Relaxed point defects in BaSr2Mg2Cu2As2P2 (P-3)

Each is one defect in a periodic cell, named by the atoms that it adds and removes. Nearby atoms may have rearranged, and its site needn't be the most stable one. Unless it was free, the lattice is the bulk crystal's, which may come from another functional.

One interstitial P atom (As18Ba9Cu18Mg18P19Sr18, charge -1), loosely relaxed in r2SCAN:
100
Lattice="11.1059 6.412 0 0 12.824 0 0 0 16.2532" pbc="T T T"
Mg 1.206 2.142 0.911
Mg 4.969 4.26 0.917
Mg 1.208 6.358 0.902
Mg 8.631 6.36 0.93
Mg 4.874 8.493 0.898
Mg 1.25 10.68 0.918
Mg 8.655 10.666 0.868
Mg 4.917 12.77 0.88
Mg 8.608 14.967 0.941
As 2.512 4.257 1.737
As 2.41 8.481 1.748
As 9.837 8.499 1.738
As 6.172 10.595 1.666
As 2.444 12.844 1.736
As 9.841 12.822 1.699
As 6.127 14.902 1.72
As 6.151 6.411 1.766
As 9.915 17.08 1.759
Sr 7.288 12.626 3.595
Sr 0.002 0.006 3.838
Ba 0 4.242 3.777
Sr 3.69 6.385 3.825
Sr 7.403 8.518 3.792
Ba 3.689 10.651 3.788
Sr 3.691 14.927 3.78
Sr 11.049 14.945 3.853
Ba 7.465 17.06 3.897
P 8.408 14.446 5.307
Cu 9.847 12.651 5.783
Cu 6.032 14.818 5.767
P 1.267 2.123 5.95
Cu 2.483 4.218 5.943
P 4.906 4.201 5.93
P 1.189 6.418 5.948
Cu 6.192 6.492 5.944
Cu 2.437 8.552 5.945
Cu 6.178 10.639 5.946
P 8.613 10.58 5.946
P 1.254 10.703 5.947
Cu 2.48 12.823 5.948
P 4.864 12.783 5.944
P 8.635 6.509 5.957
P 4.955 8.534 5.961
Cu 9.834 8.55 5.954
Cu 10.006 17.336 6.168
P 8.93 15.534 7.04
Ba 7.454 12.913 8.029
Ba 3.69 6.418 8.099
Sr 7.414 8.607 8.127
Sr 3.733 10.715 8.087
Sr 11.098 10.695 8.054
Sr 3.731 14.948 8.085
Ba 0.022 0.042 8.155
Sr 7.209 4.554 8.221
Sr 0.281 8.532 8.258
Cu 8.629 15.133 10.052
P 2.448 4.285 10.247
P 6.17 10.741 10.233
Cu 8.692 10.73 10.235
Cu 4.951 12.831 10.24
P 9.924 12.8 10.25
Cu 1.233 2.199 10.264
Cu 4.913 4.293 10.29
Cu 1.228 6.33 10.29
P 6.152 6.472 10.33
Cu 8.652 6.466 10.297
P 2.553 8.618 10.322
Cu 4.944 8.622 10.282
P 9.901 8.624 10.269
Cu 1.308 10.742 10.294
P 2.514 12.827 10.26
P 6.176 15.035 10.269
P 9.864 17.197 10.343
Sr 7.437 12.877 12.32
Sr 0.011 0.01 12.4
Ba 3.699 2.148 12.403
Sr 3.695 6.422 12.397
Ba 7.41 8.602 12.403
Sr 3.724 10.704 12.401
Sr 11.104 10.691 12.405
Ba 11.072 14.981 12.367
Sr 7.423 17.094 12.38
As 1.19 2.142 14.449
As 4.966 4.307 14.44
As 1.243 6.368 14.429
As 4.878 8.529 14.439
As 1.261 10.717 14.443
As 8.657 10.722 14.42
As 4.958 12.776 14.426
As 8.592 14.973 14.449
As 8.655 6.372 14.453
Mg 6.18 10.642 15.238
Mg 2.496 4.259 15.27
Mg 6.18 6.424 15.278
Mg 2.419 8.527 15.265
Mg 9.842 8.532 15.272
Mg 2.469 12.846 15.269
Mg 9.863 12.852 15.263
Mg 6.144 14.941 15.273
Mg 9.896 17.076 15.283

One interstitial P atom (As18Ba9Cu18Mg18P19Sr18, charge -3), relaxed in r2SCAN:
100
Lattice="11.1059 6.412 0 0 12.824 0 0 0 16.2532" pbc="T T T"
P 7.386 4.288 0.207
Mg 1.217 2.156 0.935
Mg 1.227 6.377 0.938
Mg 8.67 10.703 0.939
Mg 4.919 8.546 0.974
Mg 1.258 10.701 0.97
Mg 4.937 12.787 0.975
Mg 5.066 4.292 1.09
Mg 8.583 6.309 1.065
Mg 8.553 15.065 1.05
As 2.531 4.264 1.761
As 2.434 8.502 1.767
As 9.845 8.511 1.759
As 6.224 10.667 1.77
As 2.449 12.868 1.773
As 9.845 12.884 1.765
As 6.057 14.764 2.04
As 10.09 17.105 2.038
As 6.065 6.604 2.085
Ba 0.001 4.28 3.827
Ba 3.7 10.679 3.829
Ba 7.403 17.086 3.777
Sr 0.018 0.013 3.869
Sr 3.667 6.422 3.879
Sr 0.024 8.532 3.853
Sr 7.415 8.578 3.865
Sr 7.408 12.787 3.878
Sr 3.683 14.935 3.862
P 1.265 2.132 6.005
Cu 2.491 4.232 5.986
P 4.918 4.239 6.008
P 1.216 6.428 6.004
Cu 6.185 6.433 5.966
P 8.621 6.431 6.011
Cu 9.833 8.545 5.991
Cu 2.441 8.555 6.012
P 1.236 10.648 6.043
Cu 6.174 10.652 6.01
P 8.629 10.653 6.006
Cu 2.484 12.83 6.006
P 4.905 12.825 6.042
Cu 9.894 12.857 5.99
Cu 6.132 14.958 5.969
P 8.672 14.953 6.008
Cu 9.888 17.064 5.968
P 4.958 8.559 6.05
Sr 0.004 4.279 8.101
Sr 7.404 4.278 8.1
Ba 3.714 6.405 8.134
Sr 7.401 8.537 8.149
Sr 3.702 10.687 8.126
Ba 7.405 12.836 8.13
Sr 3.716 14.966 8.149
Ba 11.099 19.229 8.132
Sr 11.097 14.97 8.151
P 2.427 4.277 10.24
P 9.893 8.601 10.24
P 9.902 12.802 10.247
P 6.185 14.994 10.243
P 9.847 17.103 10.246
Cu 1.213 2.19 10.269
Cu 4.976 4.278 10.292
Cu 1.213 6.376 10.269
P 6.191 6.401 10.251
Cu 8.625 6.393 10.289
P 2.494 8.59 10.261
Cu 4.916 8.6 10.268
Cu 1.286 10.688 10.271
P 6.132 10.703 10.257
Cu 8.695 10.697 10.269
P 2.487 12.794 10.259
Cu 4.915 12.786 10.267
Cu 8.622 14.997 10.287
Sr 0.004 4.28 12.445
Sr 7.408 4.28 12.419
Sr 3.692 6.451 12.392
Ba 0.038 8.566 12.418
Ba 7.374 8.578 12.41
Sr 0.036 12.832 12.391
Sr 7.385 12.807 12.401
Ba 3.712 14.916 12.41
Sr 3.707 10.685 12.478
As 4.845 4.338 14.206
As 8.753 6.466 14.24
As 8.627 14.851 14.248
As 1.209 2.154 14.483
As 1.245 6.377 14.484
As 4.923 8.515 14.519
As 1.222 10.719 14.511
As 8.669 10.715 14.482
As 4.969 12.813 14.517
Mg 2.537 4.269 15.283
Mg 6.273 6.282 15.28
Mg 2.451 8.54 15.315
Mg 9.847 8.513 15.283
Mg 6.191 10.666 15.318
Mg 2.472 12.846 15.317
Mg 9.854 12.877 15.288
Mg 6.212 15.109 15.302
Mg 9.716 17.084 15.311

One interstitial P atom (As18Ba9Cu18Mg18P19Sr18, charge -2, atomic moments summing to 0.5 μB), loosely relaxed in r2SCAN:
100
Lattice="11.1059 6.412 0 0 12.824 0 0 0 16.2532" pbc="T T T"
P 7.393 4.283 0.066
Mg 1.216 2.157 0.946
Mg 1.23 6.378 0.948
Mg 8.67 10.702 0.947
Mg 5.042 4.286 1.017
Mg 8.602 6.333 0.992
Mg 4.912 8.557 0.976
Mg 1.255 10.701 0.972
Mg 4.932 12.783 0.98
Mg 8.564 15.036 0.992
As 2.532 4.265 1.768
As 2.434 8.51 1.781
As 9.844 8.51 1.765
As 6.222 10.668 1.782
As 2.444 12.866 1.783
As 9.848 12.882 1.769
As 6.089 6.561 2.009
As 6.079 14.801 1.997
As 10.031 17.097 1.982
Ba 0.003 4.275 3.827
Ba 3.701 10.683 3.837
Ba 7.404 17.093 3.83
Sr 0.011 0.009 3.867
Sr 3.678 6.416 3.874
Sr 0.017 8.535 3.854
Sr 7.413 8.568 3.857
Sr 7.406 12.79 3.875
Sr 3.682 14.94 3.859
P 1.264 2.131 6.002
Cu 2.487 4.233 5.991
P 4.915 4.238 6.007
P 1.216 6.428 5.998
Cu 6.186 6.44 5.975
P 8.622 6.434 6.009
Cu 9.833 8.547 5.995
Cu 2.439 8.552 6.009
P 4.961 8.555 6.037
P 1.231 10.647 6.031
Cu 6.179 10.651 6.009
P 8.627 10.653 6.002
Cu 2.482 12.834 6.007
P 4.906 12.828 6.035
Cu 9.892 12.851 5.995
Cu 6.126 14.952 5.976
P 8.673 14.95 6.008
Cu 9.894 17.061 5.975
Sr 0.005 4.277 8.108
Sr 7.406 4.276 8.114
Ba 3.711 6.407 8.138
Sr 3.703 10.686 8.126
Ba 7.405 12.833 8.135
Ba 11.101 19.231 8.137
Sr 7.403 8.539 8.155
Sr 3.712 14.964 8.155
Sr 11.101 14.968 8.156
P 9.894 8.599 10.248
Cu 1.214 2.19 10.275
P 2.43 4.279 10.255
Cu 4.978 4.278 10.293
Cu 1.214 6.375 10.276
P 6.192 6.399 10.262
Cu 8.626 6.392 10.291
P 2.494 8.589 10.268
Cu 4.917 8.598 10.274
Cu 1.285 10.69 10.276
P 6.133 10.701 10.264
Cu 8.696 10.697 10.273
P 2.488 12.797 10.265
Cu 4.916 12.79 10.273
P 9.902 12.801 10.255
P 6.186 14.994 10.255
Cu 8.622 14.997 10.29
P 9.848 17.105 10.257
Sr 0.004 4.279 12.446
Sr 7.409 4.283 12.427
Sr 3.692 6.446 12.396
Ba 0.039 8.561 12.417
Ba 7.383 8.58 12.411
Sr 0.038 12.838 12.393
Sr 7.391 12.804 12.4
Ba 3.701 14.919 12.415
Sr 3.701 10.689 12.467
As 4.868 4.337 14.276
As 8.745 6.465 14.279
As 8.624 14.862 14.285
As 1.211 2.154 14.487
As 1.25 6.377 14.486
As 4.911 8.535 14.514
As 1.234 10.719 14.509
As 8.665 10.719 14.485
As 4.961 12.799 14.514
Mg 2.517 4.268 15.295
Mg 6.239 6.362 15.301
Mg 2.446 8.54 15.319
Mg 9.856 8.533 15.287
Mg 6.195 10.669 15.323
Mg 2.469 12.85 15.321
Mg 9.866 12.863 15.294
Mg 6.182 15.03 15.315
Mg 9.788 17.084 15.307

One interstitial As atom (As19Ba9Cu18Mg18P18Sr18, charge +1), loosely relaxed in r2SCAN:
100
Lattice="11.1059 6.412 0 0 12.824 0 0 0 16.2532" pbc="T T T"
Mg 1.188 2.135 0.926
Mg 4.958 4.263 0.918
Mg 8.604 6.327 0.872
Mg 4.9 8.552 0.915
Mg 1.25 10.642 0.872
Mg 8.657 10.653 0.936
Mg 4.92 12.766 0.913
Mg 8.586 14.867 0.9
Mg 1.227 6.35 0.952
As 6.143 6.425 1.74
As 9.813 8.461 1.728
As 2.435 12.831 1.739
As 9.863 16.972 1.657
As 2.508 4.239 1.774
As 2.431 8.5 1.766
As 6.196 10.665 1.763
As 9.857 12.793 1.798
As 6.134 14.894 1.754
Sr 10.999 18.992 3.476
Sr 7.331 8.517 3.73
Sr 3.747 14.98 3.742
Sr 3.73 6.454 3.765
Ba 3.685 10.688 3.808
Sr 7.402 12.812 3.816
Sr 11.084 14.914 3.798
Ba 7.407 17.067 3.8
Ba 0.033 4.171 3.859
As 0.262 1.498 5.66
Cu 2.673 4.642 5.943
P 5.006 4.334 6.005
Cu 6.134 6.443 5.984
P 8.446 6.4 6.011
P 1.236 6.492 5.962
P 4.932 8.544 5.986
Cu 2.45 8.603 5.98
Cu 9.215 8.583 6.035
P 1.198 10.649 5.965
Cu 6.073 10.705 5.985
P 8.503 10.7 5.965
P 4.913 12.867 5.99
Cu 9.913 12.864 5.977
Cu 2.47 12.956 5.971
Cu 6.145 14.979 5.982
P 8.672 14.958 5.99
Cu 9.897 17.114 5.973
P 2.066 2.569 6.246
Sr 0.031 4.195 8.116
Sr 3.674 10.699 8.144
Sr 7.415 17.103 8.139
Ba 3.723 6.433 8.207
Ba 7.418 12.829 8.161
Sr 11.103 14.951 8.167
Sr 7.287 8.529 8.264
Ba 11.083 19.167 8.28
Sr 3.918 14.961 8.393
P 9.914 12.769 10.248
Cu 1.237 2.158 10.295
P 2.451 4.275 10.33
Cu 1.22 6.34 10.286
P 6.193 6.375 10.331
Cu 8.604 6.357 10.326
P 2.486 8.578 10.302
Cu 4.891 8.587 10.332
P 9.896 8.576 10.289
Cu 1.289 10.65 10.328
P 6.139 10.682 10.286
Cu 8.697 10.668 10.281
Cu 4.934 12.733 10.347
P 2.509 12.782 10.312
Cu 8.642 14.961 10.305
P 9.834 17.065 10.314
Cu 5.006 4.297 10.354
P 6.246 14.989 10.359
Sr 0.007 4.249 12.44
Sr 3.697 6.389 12.44
Ba 7.405 8.548 12.435
Sr 0.001 12.804 12.423
Sr 7.416 12.783 12.423
Ba 11.102 14.915 12.427
Sr 3.703 10.665 12.458
Ba 3.706 14.955 12.45
Sr 7.413 17.064 12.457
As 8.646 6.331 14.439
As 1.252 10.684 14.442
As 1.182 2.121 14.468
As 4.96 4.283 14.47
As 1.251 6.339 14.485
As 4.888 8.537 14.464
As 8.664 10.69 14.468
As 4.944 12.755 14.463
As 8.585 14.894 14.451
Mg 9.872 17.015 15.242
Mg 2.49 4.227 15.305
Mg 6.16 6.421 15.279
Mg 2.437 8.501 15.291
Mg 9.831 8.499 15.288
Mg 6.195 10.649 15.295
Mg 2.455 12.826 15.28
Mg 9.885 12.798 15.307
Mg 6.133 14.919 15.282

One interstitial As atom (As19Ba9Cu18Mg18P18Sr18, charge +3), loosely relaxed in r2SCAN:
100
Lattice="11.1059 6.412 0 0 12.824 0 0 0 16.2532" pbc="T T T"
Mg 8.641 10.77 0.91
Mg 5.004 12.781 0.914
Mg 8.568 14.929 0.914
Mg 1.313 2.293 1.012
Mg 4.982 4.278 0.964
Mg 1.214 6.372 0.965
Mg 8.468 6.401 1.006
Mg 4.911 8.585 0.96
Mg 1.327 10.544 1.004
As 9.891 8.482 1.712
As 2.398 12.847 1.716
As 9.923 17.147 1.718
As 2.548 4.314 1.82
As 6.097 6.46 1.82
As 2.464 8.461 1.822
As 6.223 10.665 1.781
As 9.858 12.88 1.783
As 6.129 14.922 1.785
Sr 3.718 2.164 3.896
Ba 0.002 4.292 3.88
Sr 3.701 6.412 3.921
Sr 0.004 8.517 3.892
Sr 7.37 8.555 3.894
Ba 3.731 10.678 3.878
Sr 7.404 12.828 3.877
Ba 7.39 17.073 3.88
Sr 0.002 0.004 3.957
P 1.266 2.128 5.971
Cu 2.484 4.243 5.987
P 4.92 4.24 5.989
P 1.214 6.431 5.987
Cu 6.187 6.441 5.988
P 8.62 6.435 5.966
Cu 2.43 8.548 5.987
P 4.966 8.546 5.993
Cu 9.825 8.552 5.98
P 8.617 10.649 5.969
P 1.213 10.652 5.965
Cu 6.189 10.656 5.983
P 4.916 12.849 5.969
Cu 2.494 12.858 5.978
Cu 9.885 12.853 5.984
Cu 6.134 14.956 5.985
P 8.672 14.954 5.977
Cu 9.889 17.054 5.978
Ba 0 0.001 8.126
Sr 3.703 2.141 8.145
Ba 3.703 6.411 8.136
Sr 0.001 8.546 8.145
Sr 7.402 8.55 8.146
Sr 3.705 10.688 8.105
Sr 11.103 10.69 8.106
Ba 7.404 12.824 8.117
Sr 7.402 17.095 8.107
Cu 1.217 2.183 10.275
P 2.433 4.283 10.278
Cu 4.972 4.28 10.268
Cu 1.221 6.384 10.269
P 6.189 6.387 10.284
Cu 8.611 6.378 10.274
P 2.49 8.587 10.284
Cu 4.917 8.58 10.269
P 9.893 8.585 10.287
Cu 1.281 10.684 10.272
P 6.141 10.691 10.259
Cu 8.675 10.688 10.264
P 2.486 12.802 10.286
Cu 4.919 12.795 10.264
P 9.891 12.806 10.266
P 6.185 14.997 10.265
Cu 8.621 14.993 10.265
P 9.84 17.107 10.28
Sr 7.404 12.824 12.332
Sr 11.104 19.23 12.29
Ba 3.719 2.158 12.372
Sr 3.704 6.405 12.376
Ba 7.376 8.566 12.375
Sr 3.739 10.686 12.359
Sr 11.095 10.72 12.358
Ba 11.101 14.948 12.375
Sr 7.389 17.07 12.358
As 8.641 10.78 14.43
As 5.015 12.779 14.433
As 8.559 14.924 14.432
As 1.179 2.082 14.544
As 4.979 4.314 14.469
As 1.248 6.356 14.471
As 8.715 6.391 14.536
As 4.882 8.569 14.471
As 1.214 10.757 14.534
Mg 9.768 8.702 15.248
Mg 2.541 4.312 15.345
Mg 6.105 6.456 15.343
Mg 2.463 8.47 15.346
Mg 6.194 10.65 15.292
Mg 2.649 12.827 15.251
Mg 9.891 12.868 15.29
Mg 6.129 14.96 15.292
Mg 9.796 16.942 15.253
As 0.002 0.011 16.234

One interstitial As atom (As19Ba9Cu18Mg18P18Sr18, charge -1), loosely relaxed in r2SCAN:
100
Lattice="11.1059 6.412 0 0 12.824 0 0 0 16.2532" pbc="T T T"
Mg 1.184 2.133 0.907
Mg 4.94 4.274 0.906
Mg 1.204 6.365 0.899
Mg 8.613 6.364 0.906
Mg 4.876 8.541 0.892
Mg 1.232 10.684 0.905
Mg 8.649 10.684 0.886
Mg 4.906 12.79 0.893
Mg 8.589 14.969 0.926
As 2.485 4.251 1.736
As 6.127 6.44 1.74
As 2.413 8.495 1.737
As 9.819 8.496 1.738
As 6.182 10.649 1.701
As 2.425 12.845 1.737
As 9.833 12.841 1.732
As 6.111 14.918 1.742
As 9.892 17.08 1.74
Sr 7.317 12.721 3.706
Sr 3.671 6.385 3.799
Sr 7.385 8.554 3.775
Ba 11.097 10.621 3.783
Ba 3.693 10.667 3.779
Sr 3.651 14.924 3.777
Sr 11.094 14.961 3.796
Ba 7.401 17.095 3.825
Sr 11.067 19.189 3.845
As 8.514 14.68 5.532
Cu 9.906 12.647 5.834
Cu 5.965 14.892 5.836
Cu 2.448 4.209 5.931
P 4.843 4.208 5.891
P 1.216 6.368 5.904
P 8.58 6.476 5.922
Cu 6.167 6.555 5.896
Cu 2.478 8.546 5.902
Cu 9.804 8.517 5.949
P 1.238 10.645 5.914
P 8.606 10.596 5.936
Cu 2.443 12.807 5.941
P 4.854 12.805 5.946
P 1.23 2.09 5.952
P 4.938 8.557 5.96
Cu 6.174 10.666 5.953
Cu 9.937 17.205 6.177
P 9.004 15.664 7.567
Sr 7.019 4.616 8.113
Ba 3.679 6.415 8.106
Sr 7.403 8.611 8.138
Sr 11.087 10.633 8.066
Sr 3.717 10.721 8.097
Ba 7.444 12.911 8.082
Sr 3.669 14.933 8.101
Ba 11.052 19.163 8.133
Sr 0.409 8.388 8.186
Cu 8.594 15.238 9.9
Cu 1.202 2.146 10.245
P 2.431 4.256 10.236
P 6.147 10.736 10.234
Cu 8.691 10.697 10.242
P 2.484 12.812 10.245
Cu 4.923 12.839 10.244
Cu 4.869 4.273 10.302
Cu 1.204 6.252 10.299
Cu 8.619 6.432 10.297
P 6.132 6.464 10.34
P 2.554 8.617 10.342
Cu 4.936 8.616 10.285
P 9.879 8.589 10.251
Cu 1.273 10.721 10.299
P 9.934 12.735 10.26
P 6.132 15.036 10.281
P 9.854 17.216 10.448
Sr 7.437 12.892 12.299
Ba 11.028 14.954 12.333
Ba 3.668 2.137 12.403
Sr 3.685 6.427 12.397
Sr 11.092 6.417 12.408
Ba 7.399 8.589 12.4
Sr 3.705 10.709 12.399
Sr 11.088 10.662 12.411
Sr 7.408 17.083 12.361
As 4.945 4.305 14.44
As 1.225 6.362 14.433
As 4.871 8.554 14.442
As 1.245 10.708 14.439
As 8.652 10.729 14.437
As 4.945 12.784 14.437
As 1.171 2.137 14.458
As 8.628 6.371 14.451
As 8.574 14.969 14.453
Mg 2.475 4.254 15.271
Mg 6.153 6.436 15.263
Mg 2.41 8.526 15.257
Mg 9.818 8.528 15.275
Mg 6.179 10.667 15.25
Mg 2.454 12.837 15.271
Mg 9.852 12.86 15.266
Mg 6.129 14.948 15.271
Mg 9.877 17.076 15.266

One interstitial As atom (As19Ba9Cu18Mg18P18Sr18, charge -3), relaxed in r2SCAN:
100
Lattice="11.1059 6.412 0 0 12.824 0 0 0 16.2532" pbc="T T T"
As 7.386 4.28 0.133
Mg 1.218 2.156 0.938
Mg 1.229 6.378 0.941
Mg 8.669 10.704 0.942
Mg 4.917 8.547 0.98
Mg 1.258 10.701 0.979
Mg 4.936 12.786 0.984
Mg 5.03 4.284 1.094
Mg 8.605 6.341 1.061
Mg 8.57 15.033 1.061
As 2.518 4.265 1.769
As 2.434 8.503 1.771
As 9.851 8.524 1.766
As 6.223 10.666 1.774
As 2.448 12.868 1.777
As 9.853 12.874 1.773
As 6.061 14.766 2.049
As 10.082 17.105 2.039
As 6.069 6.594 2.076
Ba 0 4.277 3.839
Ba 3.7 10.682 3.837
Ba 7.405 17.094 3.79
Sr 0.014 0.012 3.876
Sr 3.671 6.422 3.883
Sr 0.024 8.536 3.86
Sr 7.416 8.573 3.867
Sr 7.408 12.783 3.888
Sr 3.682 14.933 3.871
P 1.266 2.13 6.009
Cu 2.492 4.233 5.989
P 4.919 4.239 6.009
P 1.218 6.429 6.007
Cu 6.185 6.432 5.968
P 8.621 6.431 6.014
Cu 9.83 8.544 5.995
Cu 2.442 8.554 6.015
P 1.236 10.647 6.046
Cu 6.175 10.649 6.013
P 8.628 10.65 6.011
Cu 2.483 12.83 6.01
P 4.906 12.824 6.048
Cu 9.895 12.858 5.993
Cu 6.133 14.957 5.97
P 8.673 14.953 6.009
Cu 9.888 17.064 5.97
P 4.959 8.557 6.05
Sr 0.005 4.278 8.102
Sr 7.404 4.277 8.108
Ba 3.717 6.405 8.137
Sr 3.702 10.687 8.128
Ba 7.405 12.839 8.133
Ba 11.096 19.228 8.135
Sr 7.4 8.535 8.152
Sr 3.717 14.966 8.152
Sr 11.097 14.972 8.154
P 2.426 4.277 10.24
P 9.892 8.602 10.239
P 9.903 12.801 10.245
P 6.186 14.996 10.246
Cu 1.214 2.191 10.271
Cu 4.979 4.279 10.297
Cu 1.213 6.374 10.269
P 6.191 6.4 10.256
Cu 8.623 6.389 10.293
P 2.494 8.59 10.258
Cu 4.917 8.599 10.27
Cu 1.284 10.689 10.273
P 6.132 10.703 10.256
Cu 8.695 10.697 10.268
P 2.485 12.795 10.256
Cu 4.915 12.789 10.269
Cu 8.62 15.001 10.292
P 9.846 17.104 10.252
Sr 0.004 4.28 12.443
Sr 7.407 4.283 12.441
Sr 3.691 6.452 12.386
Ba 0.04 8.563 12.412
Ba 7.376 8.576 12.406
Sr 0.036 12.837 12.385
Sr 7.387 12.807 12.394
Ba 3.71 14.913 12.407
Sr 3.703 10.687 12.462
As 4.835 4.337 14.202
As 8.76 6.48 14.243
As 8.632 14.844 14.235
As 1.21 2.155 14.486
As 1.246 6.379 14.488
As 4.912 8.534 14.513
As 1.238 10.72 14.509
As 8.667 10.718 14.485
As 4.959 12.796 14.515
Mg 2.53 4.269 15.281
Mg 6.24 6.336 15.253
Mg 2.447 8.539 15.32
Mg 9.852 8.526 15.28
Mg 6.195 10.666 15.324
Mg 2.469 12.85 15.323
Mg 9.858 12.874 15.285
Mg 6.185 15.05 15.268
Mg 9.777 17.084 15.279

One interstitial As atom (As19Ba9Cu18Mg18P18Sr18, charge +2, atomic moments summing to 0.5 μB), relaxed in r2SCAN:
100
Lattice="11.1059 6.412 0 0 12.824 0 0 0 16.2532" pbc="T T T"
Mg 1.34 10.545 0.9
Mg 4.945 12.813 0.905
Mg 8.578 14.989 0.902
Mg 4.973 4.285 0.968
Mg 1.218 6.364 0.959
Mg 8.539 6.484 1.039
Mg 4.922 8.575 0.955
Mg 8.601 10.832 0.965
Mg 1.189 2.287 1.055
As 2.366 12.854 1.707
As 9.947 17.167 1.701
As 2.531 4.291 1.823
As 6.125 6.457 1.818
As 2.466 8.464 1.791
As 6.166 10.706 1.779
As 9.857 12.937 1.785
As 6.13 14.931 1.78
As 9.769 8.657 1.864
Sr 3.703 2.156 3.881
Ba 0 4.33 3.901
Sr 3.702 6.422 3.902
Sr 11.096 6.445 3.925
Sr 0.019 8.559 3.875
Sr 7.354 8.589 3.895
Ba 3.685 10.69 3.862
Sr 7.391 12.843 3.878
Ba 7.41 17.091 3.866
P 1.262 2.139 5.979
Cu 2.488 4.246 5.987
P 4.924 4.244 5.976
Cu 6.185 6.445 5.983
P 8.616 6.441 5.974
P 1.216 6.451 6.004
Cu 2.429 8.555 5.997
P 4.956 8.555 5.997
Cu 9.82 8.562 5.981
P 1.21 10.665 5.973
Cu 6.178 10.669 5.988
P 8.611 10.665 5.997
Cu 2.483 12.864 5.976
P 4.908 12.855 5.968
Cu 9.881 12.873 5.999
Cu 6.13 14.962 5.978
P 8.67 14.967 5.981
Cu 9.891 17.067 5.979
Ba 0.001 0.002 8.126
Sr 3.701 2.137 8.144
Sr 7.404 4.274 8.108
Ba 3.712 6.404 8.132
Sr 7.404 8.55 8.143
Sr 0.003 8.552 8.147
Sr 3.703 10.689 8.108
Sr 11.102 10.684 8.104
Ba 7.393 12.832 8.12
P 9.889 12.786 10.249
Cu 1.215 2.169 10.275
P 2.436 4.269 10.275
Cu 4.975 4.274 10.274
Cu 1.224 6.364 10.254
P 6.198 6.381 10.286
Cu 8.623 6.373 10.277
P 2.495 8.571 10.256
Cu 4.928 8.568 10.264
P 9.896 8.572 10.278
Cu 1.287 10.674 10.27
P 6.15 10.682 10.255
Cu 8.676 10.682 10.254
P 2.491 12.795 10.279
Cu 4.921 12.791 10.269
P 6.182 14.992 10.277
Cu 8.618 14.99 10.265
P 9.844 17.097 10.273
Sr 0.011 12.79 12.323
Ba 3.699 2.141 12.387
Sr 3.715 6.392 12.376
Ba 7.424 8.555 12.39
Sr 3.753 10.651 12.358
Sr 11.08 10.677 12.375
Sr 7.403 12.815 12.351
Ba 11.104 14.909 12.354
Sr 7.404 17.077 12.372
As 1.336 10.579 14.388
As 4.986 12.781 14.435
As 8.577 14.948 14.432
As 4.977 4.305 14.474
As 1.25 6.295 14.469
As 8.745 6.386 14.542
As 4.939 8.529 14.474
As 8.637 10.778 14.461
As 1.155 2.06 14.557
Mg 2.58 12.743 15.215
Mg 9.917 16.95 15.209
Mg 2.504 8.406 15.291
Mg 6.182 10.66 15.3
Mg 9.887 12.874 15.297
Mg 6.136 14.952 15.288
Mg 2.531 4.249 15.359
Mg 6.163 6.424 15.352
Mg 9.754 8.704 15.356
As 0.004 0.017 16.225

One interstitial As atom (As19Ba9Cu18Mg18P18Sr18, charge -2, atomic moments summing to 0.5 μB), loosely relaxed in r2SCAN:
100
Lattice="11.1059 6.412 0 0 12.824 0 0 0 16.2532" pbc="T T T"
As 7.39 4.279 0.054
Mg 1.216 2.155 0.945
Mg 1.232 6.38 0.947
Mg 8.668 10.702 0.947
Mg 5.004 4.284 1.043
Mg 8.619 6.368 1.007
Mg 4.91 8.56 0.981
Mg 1.256 10.702 0.976
Mg 4.931 12.781 0.986
Mg 8.582 15 1.011
As 2.516 4.265 1.774
As 2.433 8.511 1.782
As 9.851 8.523 1.771
As 6.223 10.668 1.783
As 2.444 12.865 1.784
As 9.857 12.868 1.775
As 6.087 6.563 2.016
As 6.079 14.798 2.008
As 10.029 17.099 1.985
Ba 0.003 4.274 3.839
Ba 3.701 10.684 3.841
Ba 7.402 17.092 3.835
Sr 0.012 0.01 3.873
Sr 3.678 6.418 3.88
Sr 0.018 8.536 3.859
Sr 7.413 8.57 3.863
Sr 7.407 12.788 3.884
Sr 3.681 14.939 3.866
P 1.265 2.13 6.005
Cu 2.489 4.234 5.995
P 4.916 4.238 6.007
P 1.217 6.429 6
Cu 6.186 6.44 5.974
P 8.622 6.433 6.008
Cu 9.831 8.545 5.999
Cu 2.44 8.552 6.011
P 4.96 8.555 6.04
P 1.232 10.647 6.033
Cu 6.178 10.65 6.012
P 8.626 10.652 6.005
Cu 2.481 12.833 6.01
P 4.906 12.827 6.039
Cu 9.893 12.853 5.998
Cu 6.126 14.952 5.976
P 8.673 14.95 6.008
Cu 9.894 17.061 5.975
Sr 0.005 4.277 8.108
Sr 7.406 4.276 8.115
Ba 3.712 6.406 8.139
Sr 3.702 10.687 8.127
Ba 7.405 12.834 8.136
Ba 11.1 19.23 8.138
Sr 7.403 8.538 8.156
Sr 3.713 14.965 8.156
Sr 11.1 14.968 8.157
P 9.893 8.6 10.246
Cu 1.214 2.19 10.274
P 2.429 4.279 10.254
Cu 4.978 4.279 10.296
Cu 1.214 6.374 10.274
P 6.192 6.399 10.263
Cu 8.625 6.392 10.293
P 2.495 8.59 10.266
Cu 4.918 8.598 10.273
Cu 1.283 10.69 10.275
P 6.133 10.702 10.262
Cu 8.697 10.697 10.271
P 2.487 12.797 10.264
Cu 4.916 12.792 10.272
P 9.903 12.801 10.254
P 6.186 14.995 10.256
Cu 8.622 14.998 10.292
P 9.848 17.105 10.259
Sr 0.004 4.279 12.443
Sr 7.41 4.284 12.427
Sr 3.691 6.447 12.391
Ba 0.042 8.56 12.413
Ba 7.384 8.58 12.408
Sr 0.038 12.84 12.389
Sr 7.391 12.802 12.394
Ba 3.699 14.915 12.411
Sr 3.7 10.691 12.456
As 4.869 4.337 14.267
As 8.747 6.469 14.274
As 8.626 14.858 14.275
As 1.212 2.155 14.488
As 1.252 6.377 14.487
As 4.903 8.55 14.51
As 1.249 10.719 14.505
As 8.665 10.719 14.486
As 4.953 12.786 14.511
Mg 2.518 4.267 15.292
Mg 6.217 6.399 15.283
Mg 2.443 8.538 15.322
Mg 9.858 8.537 15.283
Mg 6.199 10.669 15.326
Mg 2.467 12.852 15.323
Mg 9.869 12.86 15.29
Mg 6.164 14.991 15.295
Mg 9.828 17.085 15.288
